Relaxed structures: amorphous SiO2/HfO2 with an oxide layer of 50% Ba and 50% U

Each slab has the added oxide between SiO2 below and HfO2 above. Learned potentials melted, quenched and relaxed it. DFT then relaxed only its middle, for up to 12 steps.

A slab (Ba4Hf24O112Si24U4), relaxed in r2SCAN:
168
Lattice="10.5 0 0 0 10.5 0 0 0 30" pbc="T T F"
O 7.251 0.693 5.248
O 4.544 0.043 5.332
O 0.292 7.362 5.279
O 1.915 9.595 5.404
O 9.718 9.804 5.364
O 3.735 7.748 5.473
O 5.562 2.706 5.722
O 0.119 4.393 5.697
Si 0.486 8.895 5.849
Si 5.759 1.071 5.886
Si 3.477 9.357 5.854
Si 8.717 0.44 5.98
O 9.642 1.796 5.979
O 4.323 5.068 5.979
Si 0.344 5.976 6.176
Si 3.5 6.407 6.436
Si 5.507 4.121 6.594
Si 10.071 3.192 6.691
O 6.832 5.11 6.726
O 1.92 6.02 6.653
O 9.479 6.137 7.105
O 5.866 0.78 7.482
O 8.721 3.647 7.456
O 0.529 8.757 7.483
O 3.595 9.379 7.483
O 8.28 10.356 7.452
Si 8.234 5.179 7.593
O 0.654 3.058 7.907
O 4.152 6.838 7.862
O 6.113 8.684 7.868
O 5.189 3.599 8.102
Si 6.819 10.139 8.135
Si 4.563 8.34 8.287
O 0.574 0.648 8.479
O 2.959 2.035 8.739
Si 1.354 2.023 8.898
Si 0.458 9.596 8.855
O 7.892 5.468 9.132
Si 3.968 3.31 9.19
O 3.044 4.551 9.465
O 9.671 8.904 9.583
O 7.042 10.379 9.721
O 4.462 8.616 9.875
O 1.67 9.449 9.938
O 0.885 2.43 10.415
O 4.677 2.742 10.582
Si 8.302 5.263 10.665
O 8.974 1.397 10.807
O 9.437 4.098 10.909
Si 9.447 8.211 11.05
Si 7.886 0.217 11.051
O 8.873 6.714 11.112
Si 10.003 2.579 11.248
Ba 1.947 5.408 11.394
Si 4.312 8.261 11.432
O 7.001 4.917 11.534
Si 1.496 9.261 11.537
O 0.452 8.006 11.659
O 8.483 9.337 11.715
O 4.255 6.737 11.812
O 2.938 8.898 12.102
O 6.863 0.815 12.161
Si 4.322 2.643 12.152
O 5.396 9.1 12.394
O 0.798 10.444 12.374
O 4.335 1.062 12.654
O 3.046 3.44 12.679
O 10.382 2.456 12.825
Si 5.617 0.118 12.941
Si 6.63 4.498 13.05
O 5.585 3.247 13.06
O 7.974 3.726 13.673
O 8.811 0.477 14.033
O 6.241 5.684 14.026
U 0.2 0.83 14.193
O 9.965 7.476 14.219
Ba 4.259 7.257 14.351
O 6.117 0.17 14.512
O 2.003 1.221 14.515
O 1.886 6.263 14.507
U 7.54 2.054 14.897
Si 0.844 7.418 15.008
O 1.611 8.909 15.078
Ba 2.964 3.827 15.175
Ba 8.426 6.05 15.418
O 9.57 2.307 15.583
O 6.486 3.264 15.783
O 4.343 9.389 15.814
Hf 2.622 10.307 16.199
O 0.59 0.461 16.559
O 3.475 1.642 16.643
O 0.364 7.064 16.588
Hf 6.079 9.759 16.606
O 7.314 0.951 16.667
O 7.182 8.121 16.777
O 3.479 6.861 16.952
O 1.079 3.384 17.177
U 10.441 2.045 17.802
O 8.606 3.24 18.13
O 3.002 9.895 18.128
O 8.719 5.862 18.33
O 5.546 0.462 18.366
O 5.414 3.026 18.442
O 5.349 8.486 18.386
Hf 0.065 6.921 18.497
O 8.982 0.759 18.597
Hf 3.773 1.712 18.567
O 1.838 5.742 18.59
O 5.476 5.935 18.577
Hf 7.115 1.946 18.699
Hf 7.148 7.243 18.743
U 3.51 7.264 18.729
O 1.711 1.382 18.937
O 9.128 8.315 18.914
O 1.376 8.269 19.202
O 0.063 3.353 19.805
O 3.424 3.375 19.795
Hf 5.348 4.478 19.943
Hf 8.799 4.51 19.909
Hf 1.948 10.039 19.947
Hf 5.378 9.726 20.039
Hf 1.746 4.436 20.065
Hf 8.793 9.866 20.064
O 7.137 3.332 20.23
O 3.691 8.477 20.344
O 7.056 8.606 20.252
O 7.09 0.634 20.416
O 0.005 5.847 20.448
O 3.76 0.599 20.452
O 3.644 5.806 20.479
O 7.173 5.864 20.463
O 0.104 0.129 20.553
O 1.872 4.644 22.136
O 5.372 4.642 22.134
O 8.869 4.644 22.137
O 1.873 9.895 22.133
O 5.37 9.891 22.135
O 8.869 9.894 22.132
O 1.872 1.921 22.329
O 5.371 1.918 22.33
O 8.87 1.92 22.328
O 1.87 7.169 22.328
O 5.371 7.166 22.329
O 8.87 7.169 22.328
Hf 0.121 0.806 22.616
Hf 3.62 0.803 22.62
Hf 7.12 0.803 22.619
Hf 0.12 6.054 22.62
Hf 3.62 6.053 22.618
Hf 7.12 6.053 22.62
Hf 1.872 3.389 23.72
Hf 5.372 3.388 23.718
Hf 8.871 3.389 23.72
Hf 1.872 8.639 23.716
Hf 5.371 8.637 23.718
Hf 8.871 8.639 23.716
O 0.121 2.241 24.144
O 3.621 2.239 24.147
O 7.122 2.239 24.146
O 0.121 4.683 24.093
O 3.622 4.68 24.091
O 7.119 4.68 24.092
O 0.121 7.492 24.144
O 3.62 7.489 24.143
O 7.121 7.489 24.145
O 0.12 9.932 24.086
O 3.62 9.93 24.092
O 7.121 9.93 24.091

A slab (Ba4Hf24O112Si24U4), relaxed in r2SCAN:
168
Lattice="10.5 0 0 0 10.5 0 0 0 30" pbc="T T F"
O 6.674 5.241 5.232
O 9.338 4.465 5.373
O 5.724 2.921 5.476
O 8.583 6.984 5.462
O 5.652 0.36 5.606
O 0.932 2.723 5.749
O 3.814 4.537 5.687
O 0.122 8.522 5.704
O 7.84 9.416 5.7
O 1.144 0.239 5.947
Si 5.435 4.437 5.931
Si 8.158 5.497 5.862
O 5.369 8.294 5.852
O 3.397 1.702 6.04
O 3.029 6.829 6.068
Si 9.041 8.372 6.118
Si 5.002 1.686 6.222
Si 0.051 3.935 6.327
Si 6.322 9.556 6.266
Si 1.845 1.586 6.449
O 1.177 5.092 6.549
Si 2.759 5.348 6.65
O 2.973 9.179 6.593
Si 1.333 9.261 6.551
Si 4.019 7.942 6.684
O 5.596 4.886 7.493
O 8.157 5.403 7.489
O 9.838 3.473 7.721
O 8.956 8.503 7.74
O 5.412 1.902 7.768
O 6.14 9.698 7.884
O 1.737 1.59 8.069
O 4.577 7.365 8.121
O 0.969 8.95 8.107
O 3.217 5.222 8.233
Si 8.679 4.283 8.54
Si 4.744 5.787 8.546
O 9.903 0.354 8.802
Si 9.995 9.21 8.752
O 7.448 3.324 8.998
Si 6.142 2.308 9.141
Si 0.744 1.175 9.283
Si 6.726 9.805 9.412
O 9.394 5.195 9.665
O 8.234 9.538 9.83
O 6.444 0.885 9.886
O 10.165 7.98 9.937
O 4.99 3.102 9.967
O 5.499 5.967 9.967
O 1.637 0.128 10.203
O 5.894 8.706 10.348
O 0.373 2.375 10.35
Si 9.404 6.644 10.428
O 7.859 6.912 10.832
Si 6.208 7.173 10.881
Si 4.197 3.011 11.37
O 2.982 4.111 11.384
O 3.526 1.488 11.544
Si 2.263 0.479 11.635
O 2.975 7.025 11.643
O 10.36 6.182 11.711
Si 0.056 2.314 11.983
U 1.681 5.465 12.336
O 9.086 1.951 12.369
O 5.864 6.979 12.407
O 2.814 9.656 12.416
Ba 8.356 10.091 12.392
O 1.11 1.15 12.571
O 5.178 3.145 12.619
O 0.542 3.682 12.789
Si 2.867 8.111 12.831
Ba 6.709 5.003 13.474
O 1.488 7.503 13.53
O 2.491 5.276 14.118
O 3.881 7.936 14.104
O 7.001 0.714 14.275
Ba 4.61 1.411 14.298
O 7.255 8.308 14.94
O 9.453 0.07 15.101
O 5.5 3.44 15.418
Si 7.985 0.7 15.514
U 2.683 6.97 15.614
Ba 0.204 3.429 15.688
O 1.604 8.694 15.887
O 0.769 6.164 16.081
O 6.051 6.255 16.09
O 8.396 2.061 16.333
O 1.494 1.212 16.53
O 8.832 5.391 16.546
Hf 0.21 9.958 16.541
O 3.389 5.228 16.723
U 6.73 8.177 16.664
O 9.497 8.152 16.67
O 7.298 10.372 16.793
Hf 5.374 4.521 16.905
Si 9.886 6.594 16.853
O 3.864 7.998 16.898
O 9.602 0.086 18.216
O 6.836 3.627 18.192
Hf 2.5 1.459 18.268
Hf 8.296 1.598 18.334
O 4.239 3.191 18.319
O 1.657 3.38 18.341
O 5.907 8.794 18.343
O 1.48 9.915 18.3
O 7.471 6.821 18.409
O 3.988 0.019 18.512
O 9.497 3.234 18.474
O 10.076 6.292 18.456
O 2.145 6.802 18.617
Hf 8.36 4.982 18.741
O 4.86 6.104 18.672
Hf 2.987 8.649 18.755
Hf 2.927 4.926 18.872
O 6.698 1.32 19.524
O 1.429 1.408 19.962
Hf 0.336 3.226 20.036
Hf 5.512 3.193 19.971
U 6.048 6.976 19.992
Hf 0.137 10.149 20.018
Hf 5.435 10.313 20.001
Hf 0.548 6.862 20.136
O 1.467 4.971 20.316
O 6.817 5.01 20.262
O 1.607 8.595 20.332
O 9.406 1.454 20.429
O 4.231 8.511 20.384
O 4.375 1.508 20.549
O 4.111 4.633 20.512
O 9.43 4.897 20.495
O 9.602 8.427 20.463
O 6.817 8.593 20.63
O 0.105 3.207 22.143
O 5.354 3.193 22.137
O 5.361 6.688 22.145
O 0.111 10.198 22.146
O 5.359 10.19 22.142
O 0.113 6.712 22.154
O 2.824 3.196 22.33
O 8.077 3.202 22.337
O 2.831 6.699 22.342
O 8.083 6.701 22.349
O 2.83 10.196 22.339
O 8.08 10.197 22.342
Hf 3.941 1.447 22.619
Hf 9.19 1.451 22.623
Hf 3.944 4.945 22.62
Hf 9.195 4.951 22.633
Hf 3.946 8.447 22.625
Hf 9.199 8.451 22.637
Hf 1.357 3.2 23.727
Hf 6.602 3.195 23.725
Hf 1.362 6.701 23.737
Hf 6.608 6.694 23.733
Hf 1.357 10.2 23.731
Hf 6.606 10.194 23.73
O 5.305 1.446 24.096
O 7.747 1.448 24.148
O 0.056 1.459 24.097
O 2.5 1.45 24.149
O 2.506 4.946 24.148
O 5.309 4.939 24.099
O 0.064 4.955 24.107
O 5.311 8.443 24.103
O 0.062 8.459 24.117
O 7.752 4.944 24.158
O 7.752 8.448 24.16
O 2.506 8.451 24.154

A slab (Ba4Hf24O112Si24U4), relaxed in r2SCAN:
168
Lattice="10.5 0 0 0 10.5 0 0 0 30" pbc="T T F"
O 9.456 5.36 5.215
O 6.75 5.894 5.236
O 4.896 7.964 5.21
O 4.37 0.25 5.511
O 0.571 7.324 5.511
O 1.628 4.806 5.597
O 2.514 9.02 5.612
O 4.18 5.397 5.669
Si 5.356 6.507 5.83
Si 4.083 9.208 5.935
O 6.089 2.103 5.978
O 3.513 2.834 5.956
Si 8.049 5.33 6.041
Si 0.357 5.767 5.95
O 0.042 10.028 5.965
Si 1.043 8.726 6.171
Si 4.574 1.642 6.329
Si 3.06 4.377 6.269
O 7.927 3.803 6.55
O 8.487 1.21 6.747
Si 7.349 2.369 6.958
Si 9.803 0.37 7.169
O 8.207 6.273 7.362
O 5.62 6.753 7.412
O 4.476 9.098 7.516
O 0.142 5.611 7.571
O 1.114 8.47 7.764
O 4.504 1.344 7.934
O 0.369 1.413 7.874
O 2.906 4.525 7.893
Si 4.758 7.742 8.35
O 9.441 9.755 8.298
O 6.78 2.412 8.494
Si 9.351 6.058 8.476
O 3.315 7.041 8.516
Si 0.017 8.71 8.921
Si 2.987 5.59 9.104
Si 5.481 1.712 9.193
O 9.522 7.452 9.237
Si 0.238 1.663 9.472
O 9.377 2.55 9.611
O 8.865 5.088 9.681
O 5.393 7.999 9.8
O 6.006 0.384 9.934
O 1.701 5.929 10.032
O 1.499 2.512 10.057
O 4.215 5.152 10.081
O 0.986 8.547 10.229
O 4.776 2.662 10.326
O 0.107 0.374 10.404
Si 9.12 3.769 10.616
Si 1.697 7.29 11.004
Si 4.28 3.956 11.169
Si 4.817 8.027 11.331
O 3.238 7.715 11.394
Si 6.462 10.462 11.45
Si 1.35 3.169 11.536
O 10.489 4.072 11.462
O 7.818 3.648 11.589
O 7.891 9.71 11.56
O 2.786 3.835 11.837
Ba 8.429 6.932 11.878
O 5.255 9.452 11.975
O 5.715 6.894 12.098
O 6.388 1.345 12.331
O 0.797 6.881 12.25
O 8.893 1.581 12.372
O 5.166 4.372 12.462
U 10.008 10.371 12.476
Si 7.536 2.435 12.734
O 1.133 2.111 12.757
O 1.177 9.581 12.785
Si 5.668 5.739 13.284
O 9.469 8.617 13.44
O 7.183 5.55 13.777
Si 0.389 2.234 14.249
O 7.278 2.962 14.222
O 9.888 3.468 14.223
O 10.219 0.761 14.39
U 0.584 7.507 14.384
O 4.73 6.201 14.468
O 9.524 6.181 14.552
O 1.639 6.059 14.79
Hf 8.466 4.559 15.098
Ba 3.413 4.2 15.298
O 1.496 2.374 15.423
O 2.226 8.493 15.594
O 10.154 8.699 15.946
O 7.588 0.153 16.08
Ba 4.927 8.359 16.068
O 4.663 2.275 16.41
Hf 6.493 1.663 16.77
O 7.886 3.038 16.927
O 10.422 4.006 16.885
O 7.884 5.548 16.942
Hf 1.376 9.269 17.179
Hf 8.879 9.665 17.169
O 10.457 0.445 17.318
O 2.429 0.487 17.267
Hf 0.917 2.184 17.351
O 3.184 5.866 17.459
O 5.402 0.004 17.59
O 7.483 8.272 17.707
Hf 9.02 4.106 18.191
Hf 3.98 1.215 18.253
O 10.373 8.423 18.305
O 5.367 7.004 18.506
O 2.466 2.713 18.594
O 2.49 8.391 18.725
O 5.902 2.134 18.801
U 7.339 6.593 18.776
O 9.942 2.463 18.915
O 9.248 6.187 19.096
U 3.376 6.393 19.253
O 8.716 10.155 19.389
O 7.23 4.594 19.476
O 1.826 5.15 19.807
O 3.664 0.011 19.86
O 4.396 4.659 20.04
Hf 9.815 8.338 20.158
Ba 6.179 9.836 20.18
Hf 9.66 1.167 20.395
Hf 6.034 3.267 20.382
Hf 2.531 3.444 20.489
O 0.552 10.062 20.488
O 7.837 7.718 20.651
Hf 2.402 9.27 20.678
O 3.952 7.679 20.833
O 7.794 2.096 20.89
O 4.261 2.337 20.926
O 0.965 7.58 20.912
O 0.92 2.251 20.965
O 2.555 0.664 22.53
O 6.065 0.664 22.531
O 9.555 0.663 22.534
O 2.555 5.915 22.53
O 6.062 5.915 22.532
O 9.555 5.912 22.534
O 2.554 3.188 22.723
O 6.057 3.189 22.725
O 9.554 3.187 22.73
O 2.557 8.439 22.722
O 6.059 8.439 22.726
O 9.557 8.438 22.728
Hf 0.804 2.073 23.017
Hf 4.306 2.075 23.014
Hf 7.805 2.072 23.019
Hf 0.806 7.324 23.016
Hf 4.307 7.325 23.014
Hf 7.808 7.322 23.018
Hf 2.556 4.659 24.112
Hf 6.057 4.659 24.114
Hf 9.555 4.658 24.117
Hf 2.558 9.909 24.112
Hf 6.06 9.909 24.115
Hf 9.558 9.908 24.117
O 0.806 0.701 24.489
O 4.308 0.701 24.483
O 7.807 0.699 24.493
O 0.807 3.51 24.541
O 4.304 3.511 24.538
O 7.803 3.508 24.544
O 7.806 5.949 24.491
O 0.804 5.951 24.488
O 4.305 5.951 24.484
O 0.809 8.761 24.54
O 4.307 8.761 24.539
O 7.808 8.758 24.544

A slab (Ba4Hf24O112Si24U4), relaxed in r2SCAN:
168
Lattice="10.5 0 0 0 10.5 0 0 0 30" pbc="T T F"
O 3.771 7.743 5.167
O 9.585 5.311 5.271
O 9.933 0.17 5.445
O 9.465 2.635 5.394
O 1.26 6.575 5.444
O 5.697 9.625 5.448
O 1.648 9.165 5.545
O 7.476 1.032 5.808
O 9.752 8.157 5.824
O 6.062 6.858 5.938
Si 2.315 7.725 5.863
Si 10.224 6.617 6.009
Si 5.131 8.196 5.954
O 4.958 1.707 6.144
Si 9.016 1.282 6.161
Si 9.757 3.975 6.199
Si 0.182 9.459 6.161
Si 6.038 0.501 6.27
O 5.662 4.224 6.512
O 0.708 3.971 6.916
Si 4.71 3.021 7.082
O 3.136 3.356 7.11
Si 5.891 5.716 7.112
O 8.655 4.036 7.387
O 2.402 7.455 7.473
O 4.741 8.423 7.525
O 9.818 6.382 7.58
O 0.458 9.829 7.737
O 6.136 0.165 7.83
O 9.345 1.273 7.782
Si 1.774 3.389 7.981
O 4.539 5.926 8.004
O 7.151 5.95 8.101
Si 8.667 5.42 8.221
Si 3.788 7.325 8.28
O 1.317 1.88 8.412
Si 0.189 0.711 8.571
O 5.104 2.772 8.627
Si 6.285 0.106 9.45
O 1.734 4.174 9.372
O 9.088 5.351 9.754
O 3.349 7.342 9.836
O 4.719 10.395 9.935
O 0.202 0.34 10.128
Si 5.707 2.926 10.106
O 7.396 9.665 10.086
O 6.627 1.581 10.198
O 6.709 4.171 10.425
O 1.129 8.561 10.611
O 0.957 6.182 10.725
O 9.878 2.701 10.897
U 0.169 4.354 10.883
Si 2.115 7.315 10.882
Ba 8.944 7.86 11.063
O 4.518 3.059 11.228
Si 1.023 10.033 11.316
Si 4.228 10.043 11.426
O 2.623 10.35 11.562
O 6.554 6.475 11.734
O 4.847 8.573 11.711
Si 7.059 4.918 11.847
Ba 8.262 0.836 12.309
O 8.633 4.848 12.26
O 2.636 7.246 12.39
O 4.97 0.466 12.529
O 10.482 10.022 12.506
Si 5.901 7.738 12.626
Si 4.596 3.67 12.754
O 0.768 4.553 12.793
O 6.164 4.099 12.946
O 3.631 4.93 12.974
O 7.153 8.588 13.139
Si 3.438 6.442 13.558
O 4.192 2.54 13.837
O 9.835 6.875 13.759
O 4.937 7.068 13.768
Si 4.804 1.05 14.023
U 9.816 5.117 14.322
O 6.377 1.143 14.474
O 9.801 3.296 14.55
O 7.776 5.459 14.871
O 2.584 6.565 14.902
O 3.985 0.141 15.06
Ba 8.256 8.266 15.488
O 8.533 0.333 15.772
Si 7.18 1.161 15.896
O 7.573 2.72 16.189
O 5.193 4.224 16.296
O 0.096 6.956 16.519
U 7.131 4.668 16.692
O 9.392 4.774 16.76
Hf 2.041 6.959 16.795
Ba 10.254 2.131 16.921
O 3.5 2.011 16.951
O 3.207 8.706 16.997
O 6.205 0.654 17.096
O 6.93 6.564 17.119
U 3.646 0.1 17.214
O 2.414 5.108 17.285
Hf 3.879 3.905 17.835
O 1.755 0.28 17.994
Hf 9.88 6.098 18.358
O 5.47 4.93 18.688
O 8.128 4.987 18.816
O 1.204 7.142 18.794
O 8.235 2.272 18.873
O 1.451 2.643 18.916
O 8.553 7.583 18.929
O 5.074 7.622 19
O 4.972 2.53 19.058
O 4.783 10.377 19.08
Hf 6.511 1.179 19.151
Hf 6.68 6.482 19.351
O 10.336 4.756 19.913
Hf 1.429 0.863 20.007
O 3.316 4.507 20.008
O 7.276 10.153 20.106
O 10.465 9.852 20.198
O 2.691 9.794 20.33
Hf 8.542 3.564 20.366
Hf 4.685 8.802 20.438
Hf 1.538 3.772 20.521
Hf 1.415 8.211 20.479
Hf 5.194 3.841 20.576
Hf 8.664 8.841 20.553
O 6.821 4.954 20.867
O 2.779 2.05 21.032
O 6.683 2.32 20.961
O 10.302 2.271 20.964
O 3.213 7.435 21.034
O 6.717 7.712 20.998
O 10.138 7.402 21.072
O 1.415 3.429 22.628
O 4.921 3.428 22.621
O 8.42 3.429 22.624
O 1.421 8.679 22.638
O 4.922 8.68 22.638
O 8.424 8.683 22.639
O 1.42 0.902 22.825
O 4.92 0.9 22.824
O 8.42 0.901 22.832
O 1.422 6.154 22.825
O 4.921 6.154 22.821
O 8.421 6.156 22.826
Hf 3.17 2.018 23.108
Hf 6.67 2.016 23.11
Hf 10.169 2.019 23.113
Hf 3.172 7.271 23.119
Hf 6.671 7.271 23.118
Hf 10.172 7.272 23.12
Hf 1.42 4.682 24.212
Hf 4.92 4.681 24.206
Hf 8.419 4.68 24.21
Hf 1.42 9.936 24.22
Hf 4.92 9.935 24.221
Hf 8.42 9.933 24.224
O 3.17 0.585 24.642
O 6.667 0.582 24.645
O 10.171 0.584 24.646
O 3.171 3.389 24.577
O 6.669 3.387 24.579
O 10.167 3.389 24.585
O 3.172 5.829 24.639
O 6.668 5.828 24.639
O 10.17 5.829 24.64
O 3.17 8.641 24.592
O 6.672 8.639 24.594
O 10.173 8.641 24.595

A slab (Ba4Hf24O112Si24U4), relaxed in r2SCAN:
168
Lattice="10.5 0 0 0 10.5 0 0 0 30" pbc="T T F"
O 0.125 0.099 5.221
O 0.422 7.996 5.278
O 2.744 9.601 5.428
O 8.546 9.056 5.524
O 8.246 1.367 5.645
Si 1.164 9.407 5.686
O 7.656 3.997 5.83
O 8.871 6.288 5.788
Si 9.131 0.048 5.927
Si 9.46 7.758 6.008
O 4.395 0.877 6.378
O 6.388 6.367 6.365
O 4.925 8.612 6.442
Si 7.792 2.586 6.635
Si 7.702 5.45 6.564
Si 3.871 9.848 6.612
O 3.899 6.18 7.085
Si 5.206 7.167 7.125
O 3.931 3.467 7.189
O 6.352 2.299 7.288
O 1.158 9.436 7.298
Si 4.771 2.083 7.421
O 9.624 7.905 7.644
O 9.299 10.493 7.557
O 8.867 2.793 7.846
Si 3.706 4.853 8.021
Si 10.282 9.322 8.104
O 7.91 5.144 8.169
O 3.472 9.816 8.2
O 2.251 5.004 8.719
O 5.641 7.363 8.69
O 4.45 1.598 8.934
Si 8.786 3.986 8.957
O 10.284 4.524 9.28
O 4.72 4.787 9.328
Si 3.648 0.271 9.463
O 0.037 9.197 9.673
Si 1.26 4.628 9.921
O 2.242 0.73 10.084
Si 5.183 8.224 10.056
O 4.547 9.716 10.338
O 8.311 3.346 10.384
O 1.848 3.286 10.591
O 8.938 7.177 10.583
Si 4.939 5.568 10.746
O 4.239 7.062 10.69
O 6.612 8.351 10.779
O 6.573 5.744 10.948
Si 9.812 8.519 10.94
O 10.388 1.727 11.084
Si 1.532 1.787 11.148
O 1.284 5.773 11.075
Si 7.466 7.06 11.265
Si 9.071 2.544 11.608
O 8.91 9.65 11.578
O 0.441 8.079 12.025
O 4.309 4.905 12.089
O 8.03 1.471 12.234
Si 1.032 6.609 12.419
O 2.177 1.46 12.554
O 9.513 3.589 12.771
O 7.686 7.272 12.861
Si 8.374 10.49 12.858
O 5.12 7.817 13.21
O 2.332 7.047 13.288
O 6.944 9.816 13.287
Ba 4.527 2.409 13.387
O 0.058 5.86 13.462
Si 6.628 8.257 13.645
U 4.088 6.134 14.01
O 9.448 10.457 14.037
Si 9.945 4.465 14.064
Ba 1.536 9.892 14.123
O 5.722 5.124 14.41
O 7.133 2.761 14.642
O 3.012 4.453 14.84
O 0.543 3.674 14.974
O 3.163 1.062 15.139
O 8.774 4.926 15.069
O 6.791 7.936 15.197
O 4.174 7.165 15.687
O 5.525 10.477 15.814
Si 1.823 4.082 15.948
U 6.9 4.064 15.933
O 4.959 2.856 16.195
Ba 9.159 7.357 16.351
Ba 9.05 0.773 16.484
Hf 5.472 8.615 16.632
O 0.682 9.461 16.743
U 4.167 1.118 16.805
O 1.53 5.484 16.756
O 2.087 2.839 16.974
O 7 5.709 17.075
O 3.604 9.614 17.18
O 7.556 2.685 17.269
O 7.306 9.342 17.27
Hf 1.603 9.618 18.419
O 0.237 7.323 18.537
O 5.534 0.948 18.618
O 0.391 0.963 18.643
O 5.56 7.862 18.612
O 2.898 0.864 18.831
O 0.422 4.232 18.843
O 5.724 4.208 18.912
U 1.647 5.952 18.906
O 2.751 7.777 18.884
O 2.975 4.342 18.962
O 8.177 7.659 19.031
O 8.164 0.736 19.091
Hf 1.658 2.542 19.12
O 8.216 4.31 19.114
Hf 6.94 5.939 19.224
Hf 7.081 9.454 19.241
Hf 6.984 2.554 19.286
O 0.292 9.411 20.102
Hf 9.714 0.717 20.396
Hf 4.3 0.755 20.416
Hf 4.392 4.277 20.45
Hf 9.646 7.709 20.435
Hf 4.235 7.861 20.368
Hf 9.627 4.236 20.501
O 5.533 9.568 20.542
O 5.479 6.117 20.587
O 0.289 2.484 20.663
O 5.503 2.462 20.72
O 0.328 5.998 20.66
O 2.975 2.533 20.81
O 3 6.065 20.832
O 8.283 2.516 20.909
O 8.264 6.013 20.928
O 8.372 9.453 20.909
O 3.052 9.551 20.871
O 4.178 0.767 22.542
O 4.178 4.274 22.547
O 4.178 7.767 22.544
O 9.431 0.768 22.553
O 9.43 4.271 22.555
O 9.431 7.765 22.553
O 1.651 0.767 22.74
O 6.903 0.768 22.743
O 1.649 4.271 22.734
O 6.904 4.269 22.744
O 1.648 7.765 22.74
O 6.902 7.769 22.746
Hf 2.768 2.52 23.021
Hf 8.02 2.518 23.034
Hf 2.769 6.018 23.026
Hf 8.02 6.02 23.038
Hf 2.766 9.516 23.023
Hf 8.018 9.519 23.036
Hf 0.186 0.767 24.134
Hf 5.429 0.767 24.128
Hf 0.186 4.268 24.135
Hf 5.432 4.269 24.131
Hf 0.184 7.766 24.138
Hf 5.428 7.768 24.132
O 4.136 2.519 24.496
O 9.39 2.518 24.508
O 4.134 6.027 24.505
O 9.388 6.024 24.514
O 4.135 9.52 24.497
O 9.391 9.52 24.507
O 1.333 2.521 24.551
O 6.577 2.518 24.555
O 1.333 6.013 24.558
O 6.576 6.017 24.559
O 1.334 9.515 24.557
O 6.577 9.519 24.559
